Relaxed structures: ZrNbTe4

One point defect at a time was put into ZrNbTe4: Zr vacancy; Nb vacancy. The perfect cell has 36 atoms. Its lattice was held, and the atoms relaxed.

A neutral Zr vacancy in ZrNbTe4 (C2/m), 36-atom cell, relaxed in r2SCAN+D3(BJ):
{"group": "C2/m", "cell": {"a": 15.084, "b": 11.451, "c": 13.242, "beta": 116.12}, "sites": [["Nb", "4i", 0.003, 0.5, 0.7478], ["Nb", "8j", 0.002, 0.1641, 0.7572], ["Te", "4i", 0.1252, 0, 0.2311], ["Te", "4i", 0.1322, 0, 0.7356], ["Te", "4i", 0.1326, 0.5, 0.9822], ["Te", "4i", 0.1336, 0.5, 0.4782], ["Te", "8j", 0.1291, 0.1587, 0.9775], ["Te", "8j", 0.1309, 0.3317, 0.2353], ["Te", "8j", 0.1333, 0.1669, 0.4816], ["Te", "8j", 0.1334, 0.3348, 0.7367], ["Zr", "2c", 0, 0, 0.5], ["Zr", "4g", 0, 0.3289, 0], ["Zr", "4h", 0, 0.3312, 0.5]]}

A neutral Zr vacancy in ZrNbTe4 (C2/m), 36-atom cell, relaxed in rVV10:
{"group": "C2/m", "cell": {"a": 15.198, "b": 11.594, "c": 13.4, "beta": 116.2}, "sites": [["Nb", "4i", 0.0031, 0.5, 0.7482], ["Nb", "8j", 0.0022, 0.1642, 0.7573], ["Te", "4i", 0.1254, 0, 0.2291], ["Te", "4i", 0.1339, 0, 0.7361], ["Te", "4i", 0.134, 0.5, 0.9827], ["Te", "4i", 0.135, 0.5, 0.4795], ["Te", "8j", 0.1308, 0.1594, 0.9789], ["Te", "8j", 0.1322, 0.332, 0.2358], ["Te", "8j", 0.1344, 0.1667, 0.4819], ["Te", "8j", 0.1349, 0.3347, 0.737], ["Zr", "2c", 0, 0, 0.5], ["Zr", "4g", 0, 0.3291, 0], ["Zr", "4h", 0, 0.3314, 0.5]]}

A neutral Nb vacancy in ZrNbTe4 (C2/m), 36-atom cell, relaxed in r2SCAN+D3(BJ):
{"group": "C2/m", "cell": {"a": 15.084, "b": 11.451, "c": 13.242, "beta": 116.12}, "sites": [["Nb", "2c", 0, 0, 0.5], ["Nb", "4g", 0, 0.3213, 0], ["Nb", "4h", 0, 0.3289, 0.5], ["Te", "4i", 0.1274, 0.5, 0.986], ["Te", "4i", 0.1303, 0.5, 0.4847], ["Te", "4i", 0.1333, 0, 0.7311], ["Te", "4i", 0.1352, 0, 0.2345], ["Te", "8j", 0.13, 0.1667, 0.9836], ["Te", "8j", 0.1329, 0.1665, 0.488], ["Te", "8j", 0.1331, 0.3338, 0.7301], ["Te", "8j", 0.1344, 0.3331, 0.2303], ["Zr", "4i", 0.0008, 0.5, 0.7509], ["Zr", "8j", 0.0021, 0.1639, 0.2486]]}

A neutral Nb vacancy in ZrNbTe4 (C2/m), 36-atom cell, relaxed in rVV10:
{"group": "C2/m", "cell": {"a": 15.198, "b": 11.594, "c": 13.4, "beta": 116.2}, "sites": [["Nb", "2c", 0, 0, 0.5], ["Nb", "4g", 0, 0.3246, 0], ["Nb", "4h", 0, 0.3286, 0.5], ["Te", "4i", 0.1303, 0.5, 0.9859], ["Te", "4i", 0.132, 0.5, 0.4858], ["Te", "4i", 0.1343, 0, 0.2312], ["Te", "4i", 0.135, 0, 0.732], ["Te", "8j", 0.1309, 0.1669, 0.9848], ["Te", "8j", 0.1343, 0.1661, 0.4878], ["Te", "8j", 0.1348, 0.3336, 0.7308], ["Te", "8j", 0.1353, 0.3337, 0.2313], ["Zr", "4i", 0.0011, 0.5, 0.7501], ["Zr", "8j", 0.0015, 0.1642, 0.2484]]}
